Relaxed structures from a DFT study of La on Al's site in a stack of amorphous Al2O3 between W(110) electrodes with 6.2 more O per nm²

They can include metastable forms and reference structures, such as a clean host or a free molecule. Learned potentials proposed many of the starting structures, and made any amorphous part.

A periodic cell (Al65LaO113W80), relaxed in HSE06:
259
Lattice="10.3903 0 0 -0.9665 10.9352 0 0.2203 -0.4904 27.9733" pbc="T T T"
W 0.662 0.27 0.013
W 0.175 5.733 0.018
W 5.215 6.972 0.049
W 5.06 9.611 0.024
W 2.435 10.274 0.012
W 0.558 2.868 0.062
W 5.682 4.177 0.096
W 2.68 7.646 0.09
W 3.179 2.236 0.154
W 8.971 10.085 2.142
W 4.628 0.495 2.214
W 1.976 1.191 2.233
W 9.668 1.9 2.188
W 7.054 2.549 2.223
W 4.358 3.249 2.245
W 1.696 3.952 2.195
W 9.435 4.634 2.173
W 6.787 5.277 2.195
W 1.459 6.676 2.2
W 9.217 7.356 2.18
W 6.554 8.017 2.154
W 1.234 9.405 2.182
W 6.289 10.737 2.157
W 4.121 5.968 2.257
W 3.884 8.705 2.258
W 0.734 0.165 4.422
W 8.478 0.855 4.422
W 0.494 2.912 4.442
W 8.211 3.602 4.441
W 0.24 5.64 4.426
W 7.986 6.32 4.413
W -0.002 8.384 4.416
W 7.738 9.061 4.392
W 5.08 9.736 4.432
W 5.803 1.541 4.456
W 3.15 2.212 4.458
W 5.577 4.27 4.475
W 2.912 4.954 4.463
W 5.332 6.989 4.451
W 2.651 7.698 4.456
W 2.408 10.431 4.464
W 1.455 6.654 6.648
W 9.2 7.36 6.607
W 6.522 8.038 6.602
W 8.944 10.118 6.642
W 6.283 10.799 6.617
W 4.599 0.532 6.725
W 1.939 1.195 6.737
W 9.653 1.896 6.654
W 7.02 2.589 6.682
W 4.339 3.261 6.71
W 1.667 3.939 6.669
W 9.429 4.631 6.688
W 6.784 5.301 6.733
W 4.104 5.99 6.714
W 3.839 8.742 6.662
W 1.228 9.425 6.703
W -0.079 8.331 8.721
W 7.799 9.107 8.715
W 5.243 9.763 8.749
W 3.095 2.234 8.819
W 5.348 7.205 8.779
W 8.419 0.993 8.874
W 5.704 1.589 8.89
W 0.419 2.848 8.948
W 2.851 4.909 8.899
W 0.146 5.751 8.867
W 7.953 6.478 8.857
W 2.572 7.663 8.909
W 0.692 0.219 8.998
W 8.189 3.638 8.956
W 5.549 4.194 8.978
W 2.366 10.3 9.072
O 6.753 0.477 10.194
O 1.807 6.091 10.156
O 9.291 9.479 10.152
O 1.959 3.443 10.27
O 9.9 4.159 10.275
O 6.622 6.446 10.32
O 4.177 1.184 10.379
O 9.99 1.333 10.413
O 4.219 4.844 10.365
O 1.983 -0.138 10.508
O 7.01 3.792 10.518
O 2.611 8.888 10.78
Al 4.327 8.363 10.912
Al 0.767 4.125 11.565
Al 8.737 9.534 11.848
Al 1.163 9.611 11.836
Al 6.85 0.008 11.872
Al 4.245 5.313 12.024
O 8.539 -0.155 12.144
Al 6.801 6.825 12.103
O 4.863 6.986 12.065
O 8.273 7.891 12.052
O 5.129 9.396 12.111
Al 4.006 1.081 12.166
Al 9.772 1.33 12.328
Al 7.247 3.862 12.334
O 0.63 7.989 12.43
O 5.463 4.213 12.534
O 8.334 2.425 12.598
O 0.726 2.661 12.593
O 0.368 5.531 12.559
O 7.947 5.499 12.591
Al 9.406 6.664 12.747
O -0.376 10.399 12.735
O 5.686 0.91 12.897
O 2.301 10.546 12.881
O 3.476 2.549 13.033
O 2.862 5.42 13.095
Al 1.717 6.783 13.122
Al 4.926 8.366 13.563
O 3.162 8.109 13.75
O 6.423 7.478 13.816
Al 1.915 2.552 13.892
Al 4.98 3.287 14.005
O 9.714 1.047 14.197
O 6.836 3.369 14.208
Al 8.252 2.042 14.422
Al 2.33 9.526 14.384
O 9.173 7.146 14.527
Al 0.637 -0.098 14.717
Al 5.625 0.394 14.669
O 5.35 9.648 14.781
O 1.98 1.117 14.903
O 1.463 6.577 14.924
O 4.433 4.668 14.989
O 0.704 9.218 14.964
Al 2.74 5.296 15.063
Al 7.53 7.358 15.144
O 4.709 1.935 15.171
O 1.645 3.811 15.176
O 8.954 3.419 15.411
O 7.067 1.113 15.498
O 3.197 10.514 15.517
Al 7.445 4.259 15.605
Al 0.174 7.591 15.562
O 6.94 5.889 15.861
Al 3.359 1.032 16.137
Al 0.085 3.677 16.189
O 7.38 8.699 16.331
O -0.827 10.627 16.424
Al 5.242 5.201 16.532
Al 5.735 9.348 16.511
O 6.207 3.714 16.726
O 3.362 5.738 16.785
Al 6.129 1.977 16.855
O -0.022 5.235 16.994
O 9.737 7.783 17.163
O 4.549 8.285 17.176
Al 8.771 9.321 17.31
O 0.403 2.53 17.44
O 4.572 1.526 17.522
O 2.316 0.69 17.584
Al 0.506 0.816 17.895
O 5.534 10.336 17.997
O 7.356 1.845 18.098
O 5.484 5.956 18.121
Al 3.902 6.907 18.072
Al 9.333 6.172 18.205
La 1.872 4.563 18.39
O 2.561 8.253 18.526
O 8.369 10.592 18.483
O 8.244 4.658 18.614
Al 4.048 9.4 18.666
Al 3.493 1.125 18.809
Al 7.774 0.344 18.975
O 7.994 6.994 19.211
Al 7.803 3.075 19.31
Al 6.717 5.496 19.301
O 0.349 6.283 19.372
O 3.298 6.029 19.542
Al 1.135 7.944 19.541
O 4.184 -0.214 19.721
O 1.009 1.005 19.768
O 6.142 3.689 19.764
O 0.025 9.205 19.797
O 3.301 2.554 19.871
O 4.747 8.347 19.977
O 8.578 1.722 20.142
O 0.833 3.844 20.2
O 7.258 -0.321 20.647
Al 1.637 2.383 20.636
Al 3.55 7.226 20.787
Al 4.889 3.201 20.949
Al -0.036 10.526 20.873
Al -0.133 5.181 20.978
O 6.536 6.048 21.048
Al 7.961 7.158 20.984
O 1.935 7.857 21.152
Al 5.64 9.115 21.328
O 8.861 4.195 21.362
Al 4.076 0.03 21.514
Al 8.423 0.711 21.547
O 9.553 6.795 21.619
O 3.957 4.517 21.795
O 9.883 -0.252 21.929
O 2.316 0.183 21.939
O 4.861 1.612 21.864
O 7.267 8.515 21.927
O 1.158 5.507 22.185
O 4.109 9.654 22.196
O 1.792 2.694 22.349
O 4.43 7.12 22.314
O 6.164 3.749 22.369
Al 5.428 5.538 22.416
Al 0.805 7.292 22.442
Al 7.907 3.531 22.581
Al 2.386 4.359 22.586
O 7.632 1.754 22.719
O -0.029 8.678 23.223
Al 8.558 9.175 23.174
Al 5.907 2.037 23.301
Al 1.574 1.3 23.521
Al 3.697 8.394 23.532
O 2.213 7.251 23.805
O 5.959 5.836 24.1
O 7.623 10.44 24.196
O 5.751 0.5 24.276
O 0.049 2.134 24.284
O 8.072 3.837 24.327
O 2.643 4.534 24.318
O 3.138 1.614 24.373
O 8.195 7.803 24.396
O 5.347 8.641 24.403
O 2.599 9.657 24.423
O 0.969 -0.102 24.514
O 5.316 3.127 24.67
O -0.071 5.326 24.729
Al 0.848 9.227 24.781
Al 6.557 7.313 24.94
Al 5.988 10.275 24.859
Al 4.133 0.284 24.959
Al 9.728 3.617 24.976
Al 1.619 6.005 24.96
Al 3.586 3.228 25.069
Al 9.789 0.571 25.16
Al 6.524 4.471 25.255
Al 9.247 6.702 25.421
O 0.435 7.593 25.614
O 7.669 5.857 25.89
O 8.674 1.579 26.214
O 6.885 -0.341 26.634
O 2.735 3.014 26.607
O 5.096 4.878 26.574
O 8.773 10.19 26.597
O 4.29 0.495 26.701
O 10.186 3.604 26.717
O 2.172 5.745 26.651
O 6.35 7.928 26.672
O 1.05 9.668 26.668
W 0.25 7.875 27.766
W 8.635 0.37 27.893
W 8.363 2.939 27.854
W 8.214 5.801 27.915
W 8.116 8.444 27.939
W 5.949 1.022 27.97
W 3.222 4.486 27.96

A periodic cell (Al66O113W80), relaxed in HSE06:
259
Lattice="10.3903 0 0 -0.9665 10.9352 0 0.2203 -0.4904 27.9733" pbc="T T T"
W 0.679 0.287 0.01
W 0.202 5.75 0.011
W 5.235 6.99 0.049
W 5.08 9.627 0.021
W 2.451 10.291 0.001
W 0.569 2.886 0.064
W 5.702 4.194 0.092
W 2.698 7.666 0.085
W 3.193 2.256 0.15
W 8.988 10.1 2.139
W 4.646 0.511 2.209
W 1.994 1.203 2.23
W 9.686 1.915 2.184
W 7.075 2.564 2.217
W 4.375 3.263 2.241
W 1.714 3.967 2.194
W 9.454 4.65 2.168
W 6.808 5.291 2.19
W 1.479 6.691 2.196
W 9.238 7.372 2.175
W 6.573 8.032 2.151
W 1.253 9.421 2.178
W 6.31 10.751 2.154
W 4.14 5.983 2.254
W 3.903 8.722 2.253
W 0.75 0.181 4.422
W 8.497 0.869 4.424
W 0.51 2.923 4.439
W 8.232 3.614 4.438
W 0.258 5.654 4.424
W 8.005 6.333 4.41
W 5.352 7.005 4.444
W 0.014 8.399 4.413
W 7.758 9.075 4.391
W 5.099 9.75 4.428
W 5.823 1.552 4.452
W 3.17 2.224 4.455
W 5.6 4.28 4.471
W 2.931 4.966 4.457
W 2.669 7.711 4.453
W 2.426 10.442 4.462
W 1.469 6.668 6.639
W 9.217 7.37 6.61
W 6.538 8.052 6.6
W 8.96 10.133 6.648
W 6.303 10.812 6.618
W 4.621 0.537 6.716
W 1.956 1.204 6.736
W 9.674 1.917 6.675
W 7.053 2.598 6.689
W 4.365 3.26 6.699
W 1.687 3.947 6.662
W 9.449 4.641 6.687
W 6.806 5.311 6.723
W 4.125 5.999 6.701
W 3.855 8.753 6.659
W 1.241 9.436 6.704
W -0.072 8.341 8.728
W 7.812 9.126 8.719
W 5.258 9.773 8.749
W 3.127 2.229 8.815
W 2.85 4.914 8.849
W 5.366 7.215 8.773
W 8.438 1.005 8.881
W 5.73 1.582 8.896
W 5.606 4.181 8.931
W 0.153 5.737 8.882
W 7.973 6.481 8.852
W 2.579 7.67 8.894
W 0.709 0.234 9.008
W 0.465 2.876 8.978
W 8.224 3.7 8.995
W 2.377 10.314 9.081
O 1.807 6.085 10.125
O 6.765 0.47 10.208
O 2.066 3.443 10.229
O 9.293 9.497 10.161
O 10.059 4.209 10.32
O 4.305 4.885 10.253
O 6.625 6.497 10.311
O 4.187 1.208 10.411
O 10.006 1.371 10.418
O 1.986 -0.145 10.519
O 7.003 3.808 10.546
O 2.617 8.894 10.762
Al 4.324 8.368 10.9
Al 1.05 4.291 11.647
Al 1.163 9.581 11.839
Al 6.847 -0.012 11.887
Al 4.201 5.295 11.909
Al 8.723 9.593 11.856
O 4.807 6.964 12.048
Al 6.768 6.854 12.084
O 8.217 7.958 12.059
O 5.171 9.346 12.121
O 8.549 -0.072 12.154
Al 4.008 1.105 12.209
Al 9.76 1.481 12.312
Al 7.197 3.916 12.382
O 0.649 7.948 12.413
O 0.779 2.72 12.565
O 5.383 4.268 12.609
O 2.614 5.217 12.594
O 0.258 5.538 12.638
O 7.901 5.549 12.569
O 8.313 2.51 12.659
Al 9.375 6.709 12.688
O -0.357 10.333 12.783
O 5.679 0.866 12.919
O 2.315 10.529 12.866
O 3.472 2.544 13.143
Al 1.689 6.677 13.12
Al 4.874 8.276 13.547
O 3.109 8.028 13.713
O 6.369 7.388 13.825
Al 1.86 2.532 13.938
Al 4.892 3.422 14.134
O 9.767 1.114 14.175
O 6.785 3.477 14.26
Al 2.355 9.501 14.345
Al 8.288 2.08 14.458
O 9.184 7.197 14.46
Al 0.629 -0.123 14.685
Al 5.649 0.36 14.681
O 5.265 9.554 14.783
O 1.974 1.071 14.917
O 1.458 6.488 14.955
O 0.756 9.194 14.967
Al 7.558 7.338 15.074
O 4.24 4.844 15.201
O 4.717 1.985 15.252
O 1.558 3.694 15.305
O 7.06 1.155 15.443
O 8.985 3.466 15.476
Al 0.176 7.608 15.488
O 3.193 10.512 15.492
Al 2.5 5.188 15.579
Al 7.469 4.246 15.671
O 7.11 5.909 15.957
Al 3.316 0.983 16.165
O 7.287 8.615 16.28
Al 0.079 3.539 16.432
Al 5.541 8.927 16.432
O 9.515 10.496 16.373
Al 5.405 5.509 16.538
O 4.693 7.361 16.589
Al 5.976 2.036 16.756
O 6.173 3.792 16.757
O 9.659 7.676 17.061
Al 8.671 9.219 17.213
O 0.149 5.069 17.323
O 2.72 5.538 17.283
O 4.527 1.405 17.539
O -0.017 2.241 17.491
O 2.241 0.654 17.603
Al 0.429 0.652 17.915
O 5.352 9.914 17.918
O 7.15 1.646 18.03
Al 3.794 6.761 18.114
Al 9.315 6.163 18.198
O 5.345 5.801 18.313
O 2.717 8.343 18.375
O 8.281 10.418 18.452
O 8.227 4.582 18.618
Al 1.542 5.303 18.628
Al 3.413 1.143 18.826
Al 7.688 0.185 18.895
Al 3.98 9.474 18.947
Al 7.738 2.921 19.125
O 7.984 6.933 19.203
O 0.398 6.558 19.264
Al 6.71 5.371 19.356
Al 1.254 8.132 19.49
O 2.995 6.088 19.605
O 0.18 9.423 19.687
O 4.107 -0.173 19.825
O 0.998 1.122 19.797
O 6.185 3.594 19.782
O 3.369 2.548 19.9
O 0.986 4.14 19.864
O 8.501 1.614 20.02
O 4.685 8.251 20.036
Al 1.639 2.621 20.424
O 6.219 10.499 20.58
Al 0.956 -0.291 20.882
Al 4.875 3.161 20.917
Al 3.496 7.138 20.893
Al -0.06 5.172 21.018
Al 7.979 7.134 20.971
O 6.605 5.984 21.08
O 1.96 7.999 21.141
Al 5.611 9.008 21.394
Al 8.372 0.652 21.456
O 9.127 4.054 21.503
Al 4.049 0.067 21.616
O 9.597 6.772 21.562
O 4.026 4.547 21.775
O 9.85 -0.279 21.867
O 4.867 1.627 21.91
O 7.28 8.478 21.924
O 2.299 0.206 22.021
O 1.286 5.583 22.101
O 1.744 2.79 22.192
O 4.107 9.663 22.223
O 4.499 7.135 22.341
O 6.239 3.739 22.381
Al 5.502 5.498 22.449
Al 0.84 7.348 22.414
Al 7.983 3.469 22.59
Al 2.447 4.381 22.565
O 7.644 1.7 22.666
O -0.026 8.692 23.205
Al 8.564 9.19 23.169
Al 5.942 2.056 23.307
Al 1.578 1.354 23.448
Al 3.715 8.428 23.573
O 2.246 7.278 23.772
O 5.994 5.834 24.123
O 0.08 2.169 24.245
O 7.641 10.45 24.19
O 5.762 0.52 24.282
O 3.141 1.666 24.322
O 8.096 3.806 24.337
O 2.667 4.56 24.292
O 8.221 7.815 24.39
O 5.375 8.658 24.402
O 2.607 9.693 24.428
O 0.98 -0.066 24.483
O 5.337 3.144 24.669
O -0.042 5.353 24.689
Al 0.85 9.271 24.779
Al 6.007 10.298 24.863
Al 4.13 0.334 24.951
Al 9.766 3.643 24.96
Al 1.637 6.048 24.954
Al 6.589 7.317 24.951
Al 9.813 0.596 25.145
Al 3.609 3.26 25.061
Al 6.568 4.462 25.28
Al 9.281 6.725 25.427
O 0.479 7.611 25.587
O 7.708 5.867 25.884
O 8.7 1.593 26.199
O 6.906 -0.322 26.632
O 2.769 3.034 26.591
O 5.105 4.895 26.578
O 2.203 5.764 26.633
O 8.794 10.209 26.587
O 4.299 0.523 26.69
O 10.214 3.623 26.702
O 6.372 7.943 26.669
O 1.06 9.693 26.657
W 8.38 2.954 27.844
W 0.276 7.892 27.767
W 8.655 0.388 27.883
W 8.239 5.82 27.913
W 8.143 8.464 27.93
W 5.966 1.038 27.968
W 3.243 4.503 27.952
